Relaxed structures from a DFT study of the D022 Al3Ti(112) / 7 atomic planes of Ta-terminated rock-salt TaN(111) / D022 Al3Ti(112) junction

They can include metastable forms and reference structures, such as a clean host or a free molecule. Learned potentials proposed many of the starting structures, and made any amorphous part.

The stack (90 Al, 30 N, 40 Ta and 30 Ti atoms, net moment 0.2 μB), relaxed in r2SCAN under constraints:
190
Lattice="5.4008 0 0 0 15.3084 0 0 0 44" pbc="T T F"
Al 1.349 0.385 6.5
Al 4.052 0.385 6.5
Al 0 2.937 6.5
Ti 2.7 2.937 6.5
Al 1.349 5.488 6.5
Al 4.052 5.488 6.5
Al 0 8.039 6.5
Ti 2.7 8.039 6.5
Al 1.349 10.591 6.5
Al 4.052 10.591 6.5
Al 0 13.142 6.5
Ti 2.7 13.142 6.5
Al 1.351 1.839 8.784
Al 4.049 1.839 8.784
Ti 0 4.39 8.784
Al 2.7 4.39 8.784
Al 1.351 6.942 8.784
Al 4.049 6.942 8.784
Ti 0 9.493 8.784
Al 2.7 9.493 8.784
Al 1.351 12.045 8.784
Al 4.049 12.045 8.784
Ti 0 14.596 8.784
Al 2.7 14.596 8.784
Al 4.05 3.278 11.036
Al 0.005 0.739 11.087
Ti 2.705 0.739 11.085
Al 1.359 3.304 11.078
Al 0.01 5.847 11.051
Ti 2.705 5.848 11.055
Al 1.358 8.412 11.051
Al 4.053 8.416 11.057
Ti 2.7 10.959 11.087
Al 5.399 10.965 11.09
Al 1.356 13.493 11.071
Al 4.042 13.508 11.099
Al 2.706 2.221 13.337
Al 4.077 4.711 13.259
Ti 0.055 7.326 13.311
Al 2.74 7.328 13.288
Al 1.364 9.833 13.348
Ti 5.398 2.226 13.372
Al 1.378 4.786 13.383
Al 4.067 9.861 13.393
Al 2.683 12.417 13.382
Ti 5.373 12.425 13.413
Al 1.362 14.929 13.352
Al 4.063 14.986 13.428
Al 4.116 6.216 15.287
Al 1.296 1.145 15.452
Al 1.229 11.384 15.503
Ti 2.79 3.696 15.663
Ti 2.797 8.668 15.668
Al 4.008 1.285 15.757
Al 0.103 3.747 15.791
Al 1.453 6.231 15.758
Al 0.109 8.571 15.794
Al 3.924 11.187 15.777
Ti 2.804 13.843 15.761
Al 0.059 13.863 15.895
Ta 4.255 6.193 17.917
Ta 1.781 1.651 17.991
Ta 1.805 10.762 17.987
Ta 4.27 3.12 18.111
Ta 1.599 4.663 18.067
Ta 1.622 7.74 18.114
Ta 4.298 9.291 18.068
Ta 4.384 15.297 18.104
Ta 4.394 12.395 18.163
Ta 1.655 13.853 18.217
N 0.745 0.205 19.294
N 0.689 3.116 19.287
N 0.538 6.192 19.264
N 0.702 9.32 19.286
N 0.773 12.202 19.32
N 3.478 4.681 19.386
N 3.542 7.747 19.397
N 3.549 1.55 19.458
N 3.563 10.828 19.48
N 3.554 13.855 19.517
Ta 2.46 6.225 20.511
Ta 2.479 0.052 20.621
Ta 2.451 3.082 20.55
Ta 2.473 9.292 20.565
Ta 2.486 12.322 20.644
Ta 0.003 4.698 20.721
Ta 0.034 7.724 20.706
Ta 0.098 13.871 20.685
Ta 0.031 1.641 20.757
Ta 0.044 10.787 20.778
N 4.37 0.039 21.829
N 4.303 3.17 21.771
N 4.266 6.225 21.779
N 4.334 9.243 21.802
N 4.379 12.393 21.847
N 1.955 1.587 22.041
N 1.909 4.65 21.951
N 1.936 7.75 21.999
N 1.981 10.772 22.064
N 1.932 13.841 22.102
Ta 0.841 0.098 23.149
Ta 0.821 3.111 23.086
Ta 0.837 6.195 23.058
Ta 0.832 9.263 23.117
Ta 0.843 12.251 23.138
Ta 3.814 1.638 23.23
Ta 3.74 4.662 23.229
Ta 3.743 7.759 23.264
Ta 3.826 10.8 23.253
Ta 3.786 13.884 23.326
N 2.629 6.184 24.338
N 2.715 0.17 24.447
N 2.71 3.141 24.398
N 2.72 9.259 24.446
N 0.219 4.589 24.467
N 0.239 7.788 24.501
N 2.733 12.284 24.481
N 0.203 13.81 24.506
N 0.16 1.605 24.574
N 0.187 10.777 24.603
Ta 4.57 6.185 25.397
Ta 1.911 13.919 25.727
Ta 4.545 0.033 25.755
Ta 4.583 3.137 25.765
Ta 1.908 4.683 25.842
Ta 1.928 7.651 25.847
Ta 4.603 9.225 25.79
Ta 4.576 12.337 25.808
Ta 1.875 1.745 25.884
Ta 1.917 10.68 25.906
Al 0.584 3.483 28.076
Al 3.223 3.488 28.109
Ti 4.613 6.102 28.056
Al 0.572 8.673 28.102
Al 3.252 8.666 28.128
Al 0.534 13.507 28.069
Al 3.314 13.532 28.075
Al 1.916 0.488 28.217
Ti 4.619 1.081 28.181
Al 1.908 5.99 28.187
Ti 4.603 11.097 28.223
Al 1.908 11.095 28.492
Ti 1.917 2.382 30.355
Al 4.619 2.42 30.434
Al 0.556 4.961 30.39
Al 3.27 4.967 30.394
Ti 1.915 7.53 30.4
Al 4.617 7.493 30.403
Al 0.545 15.148 30.423
Al 3.286 15.154 30.427
Al 0.545 10.047 30.506
Al 3.28 10.05 30.507
Ti 1.914 12.647 30.517
Al 4.614 12.592 30.476
Al 0.568 1.333 32.701
Al 3.27 1.333 32.704
Al 1.918 3.864 32.688
Ti 4.618 3.883 32.681
Al 0.565 6.421 32.694
Al 3.273 6.421 32.698
Al 1.919 8.948 32.726
Ti 4.619 8.965 32.703
Al 0.57 11.525 32.749
Al 3.269 11.526 32.749
Al 1.919 14.102 32.729
Ti 4.619 14.088 32.695
Ti 1.923 0.229 34.996
Al 4.624 0.229 34.996
Al 0.572 2.781 34.996
Al 3.275 2.781 34.996
Ti 1.923 5.332 34.996
Al 4.624 5.332 34.996
Al 0.572 7.884 34.996
Al 3.275 7.884 34.996
Ti 1.923 10.435 34.996
Al 4.624 10.435 34.996
Al 0.572 12.986 34.996
Al 3.275 12.986 34.996
Al 1.923 1.683 37.28
Ti 4.624 1.683 37.28
Al 0.574 4.235 37.28
Al 3.272 4.235 37.28
Al 1.923 6.786 37.28
Ti 4.624 6.786 37.28
Al 0.574 9.337 37.28
Al 3.272 9.337 37.28
Al 1.923 11.889 37.28
Ti 4.624 11.889 37.28
Al 0.574 14.44 37.28
Al 3.272 14.44 37.28

One of the parted halves (45 Al, 30 N, 40 Ta and 15 Ti atoms), relaxed in r2SCAN with the first 24 atoms held:
130
Lattice="5.4008 0 0 0 15.3084 0 0 0 44" pbc="T T F"
Al 1.349 0.385 6.5
Al 4.052 0.385 6.5
Al 0 2.937 6.5
Ti 2.7 2.937 6.5
Al 1.349 5.488 6.5
Al 4.052 5.488 6.5
Al 0 8.039 6.5
Ti 2.7 8.039 6.5
Al 1.349 10.591 6.5
Al 4.052 10.591 6.5
Al 0 13.142 6.5
Ti 2.7 13.142 6.5
Al 1.351 1.839 8.784
Al 4.049 1.839 8.784
Ti 0 4.39 8.784
Al 2.7 4.39 8.784
Al 1.351 6.942 8.784
Al 4.049 6.942 8.784
Ti 0 9.493 8.784
Al 2.7 9.493 8.784
Al 1.351 12.045 8.784
Al 4.049 12.045 8.784
Ti 0 14.596 8.784
Al 2.7 14.596 8.784
Al 1.346 3.293 11.043
Al 4.046 3.289 11.043
Al 0.003 5.904 11.037
Ti 2.698 0.727 11.054
Al 5.398 0.745 11.063
Ti 2.703 5.84 11.104
Al 1.354 8.405 11.086
Al 4.047 8.404 11.086
Ti 2.698 10.949 11.115
Al 5.399 10.951 11.086
Al 1.352 13.496 11.071
Al 4.045 13.495 11.073
Al 2.681 2.137 13.265
Ti 5.384 2.197 13.341
Al 1.333 4.788 13.275
Al 4.106 4.788 13.268
Al 1.35 14.991 13.327
Al 4.038 14.993 13.332
Ti 0.001 7.278 13.412
Al 2.702 7.31 13.366
Al 1.368 9.877 13.388
Al 4.023 9.878 13.385
Ti 5.397 12.383 13.377
Al 2.697 12.453 13.409
Al 2.753 3.789 15.242
Al 5.386 13.971 15.436
Al 5.394 9.067 15.525
Ti 0.051 3.844 15.636
Ti 2.693 8.631 15.646
Ti 2.687 14.118 15.641
Al 1.318 1.295 15.774
Al 4.083 1.324 15.795
Al 1.316 6.305 15.796
Al 4.103 6.283 15.814
Al 1.388 11.508 15.83
Al 4.004 11.504 15.853
Ta 2.679 3.742 17.885
Ta 2.689 9.95 18.023
Ta 0.053 14.588 17.971
Ta 2.679 0.674 18.084
Ta 0.02 2.259 18.125
Ta 0.034 5.284 18.1
Ta 2.687 6.881 18.093
Ta 0.075 8.289 18.056
Ta 2.691 12.927 18.052
Ta 0.035 11.437 18.256
N 4.367 3.784 19.243
N 4.431 9.816 19.23
N 4.465 13.062 19.245
N 4.413 0.672 19.301
N 4.423 6.842 19.31
N 1.947 2.28 19.397
N 1.941 5.273 19.383
N 1.967 8.401 19.44
N 1.917 14.475 19.438
N 1.964 11.434 19.497
Ta 0.871 0.734 20.532
Ta 0.874 3.791 20.532
Ta 0.885 6.852 20.532
Ta 0.883 9.893 20.536
Ta 0.871 12.968 20.549
Ta 3.858 2.263 20.691
Ta 3.86 5.268 20.698
Ta 3.865 8.382 20.719
Ta 3.86 11.422 20.666
Ta 3.858 14.467 20.722
N 2.717 0.714 21.784
N 2.71 3.775 21.794
N 2.728 6.835 21.789
N 2.735 9.903 21.81
N 2.731 12.952 21.812
N 0.356 2.262 22.006
N 0.352 5.318 22
N 0.369 8.378 22.016
N 0.355 11.429 22.018
N 0.352 14.501 22.007
Ta 4.648 0.727 23.096
Ta 4.651 3.785 23.12
Ta 4.652 6.852 23.094
Ta 4.647 9.897 23.122
Ta 4.644 12.97 23.122
Ta 2.182 2.25 23.289
Ta 2.182 5.304 23.298
Ta 2.186 8.37 23.308
Ta 2.182 11.429 23.305
Ta 2.182 14.498 23.303
N 1.055 0.723 24.351
N 1.061 3.779 24.364
N 1.058 6.835 24.356
N 1.066 9.901 24.374
N 1.067 12.965 24.368
N 4.104 2.248 24.528
N 4.107 5.322 24.524
N 4.112 8.363 24.543
N 4.106 11.431 24.538
N 4.108 14.506 24.531
Ta 3.084 0.724 25.592
Ta 3.076 3.778 25.594
Ta 3.086 6.83 25.596
Ta 3.076 9.903 25.593
Ta 3.075 12.963 25.59
Ta 0.475 2.248 25.736
Ta 0.469 5.309 25.739
Ta 0.476 8.367 25.74
Ta 0.467 11.437 25.746
Ta 0.473 14.5 25.734

One of the parted halves (45 Al and 15 Ti atoms), relaxed in r2SCAN with the first 24 atoms held:
60
Lattice="5.4008 0 0 0 15.3084 0 0 0 44" pbc="T T F"
Al 1.514 1.09 35.027
Al 4.217 1.09 35.027
Al 0.165 3.641 35.027
Ti 2.865 3.641 35.027
Al 1.514 6.193 35.027
Al 4.217 6.193 35.027
Al 0.165 8.744 35.027
Ti 2.865 8.744 35.027
Al 1.514 11.295 35.027
Al 4.217 11.295 35.027
Al 0.165 13.847 35.027
Ti 2.865 13.847 35.027
Al 1.516 2.544 37.311
Al 4.214 2.544 37.311
Ti 0.165 5.095 37.311
Al 2.865 5.095 37.311
Al 1.516 7.646 37.311
Al 4.214 7.646 37.311
Ti 0.165 10.198 37.311
Al 2.865 10.198 37.311
Al 1.516 12.749 37.311
Al 4.214 12.749 37.311
Ti 0.165 15.301 37.311
Al 2.865 15.301 37.311
Al 2.859 4.232 28.072
Al 2.857 9.332 28.075
Al 2.857 14.437 28.073
Al 1.464 1.797 28.178
Al 4.251 1.799 28.177
Al 1.467 6.899 28.177
Al 4.254 6.902 28.176
Al 1.465 12.003 28.178
Al 4.252 12.006 28.177
Ti 0.159 4.4 28.256
Ti 0.158 9.502 28.256
Ti 0.157 14.605 28.257
Ti 2.86 0.719 30.415
Al 1.505 3.287 30.444
Al 4.22 3.287 30.446
Ti 2.862 5.821 30.416
Al 1.503 8.388 30.445
Al 4.219 8.389 30.446
Ti 2.859 10.925 30.415
Al 1.502 13.492 30.445
Al 4.218 13.492 30.446
Al 0.159 0.757 30.488
Al 0.161 5.859 30.488
Al 0.159 10.962 30.488
Ti 0.164 2.192 32.749
Al 2.864 2.19 32.726
Al 1.51 4.737 32.74
Al 4.217 4.738 32.741
Ti 0.162 7.295 32.749
Al 2.863 7.292 32.727
Al 1.509 9.84 32.74
Al 4.216 9.84 32.74
Ti 0.163 12.398 32.749
Al 2.863 12.395 32.727
Al 1.51 14.943 32.741
Al 4.217 14.943 32.741

One of the parted halves (45 Al and 15 Ti atoms, net moment 0.2 μB), relaxed in r2SCAN with the first 24 atoms held:
60
Lattice="5.4008 0 0 0 15.3084 0 0 0 44" pbc="T T F"
Al 1.514 1.09 35.027
Al 4.217 1.09 35.027
Al 0.165 3.641 35.027
Ti 2.865 3.641 35.027
Al 1.514 6.193 35.027
Al 4.217 6.193 35.027
Al 0.165 8.744 35.027
Ti 2.865 8.744 35.027
Al 1.514 11.295 35.027
Al 4.217 11.295 35.027
Al 0.165 13.847 35.027
Ti 2.865 13.847 35.027
Al 1.516 2.544 37.311
Al 4.214 2.544 37.311
Ti 0.165 5.095 37.311
Al 2.865 5.095 37.311
Al 1.516 7.646 37.311
Al 4.214 7.646 37.311
Ti 0.165 10.198 37.311
Al 2.865 10.198 37.311
Al 1.516 12.749 37.311
Al 4.214 12.749 37.311
Ti 0.165 15.301 37.311
Al 2.865 15.301 37.311
Al 2.863 4.215 28.101
Al 2.865 9.303 28.11
Al 2.866 14.399 28.109
Al 1.473 1.805 28.19
Al 4.26 1.809 28.19
Ti 0.163 4.402 28.243
Al 1.471 6.902 28.181
Al 4.262 6.904 28.18
Ti 0.166 9.497 28.244
Al 1.473 11.999 28.188
Al 4.262 12.003 28.19
Ti 0.166 14.604 28.241
Ti 2.867 0.72 30.411
Ti 2.866 5.825 30.416
Ti 2.868 10.927 30.416
Al 0.167 0.752 30.486
Al 1.508 3.29 30.453
Al 4.224 3.29 30.455
Al 0.166 5.86 30.487
Al 1.508 8.389 30.451
Al 4.228 8.39 30.453
Al 0.168 10.953 30.49
Al 1.509 13.492 30.452
Al 4.226 13.493 30.454
Ti 0.164 2.191 32.748
Al 2.865 2.187 32.729
Al 1.512 4.738 32.743
Al 4.219 4.739 32.742
Ti 0.166 7.295 32.75
Al 2.866 7.292 32.729
Al 1.513 9.842 32.742
Al 4.22 9.843 32.741
Ti 0.166 12.399 32.75
Al 2.866 12.393 32.73
Al 1.512 14.944 32.741
Al 4.22 14.945 32.741
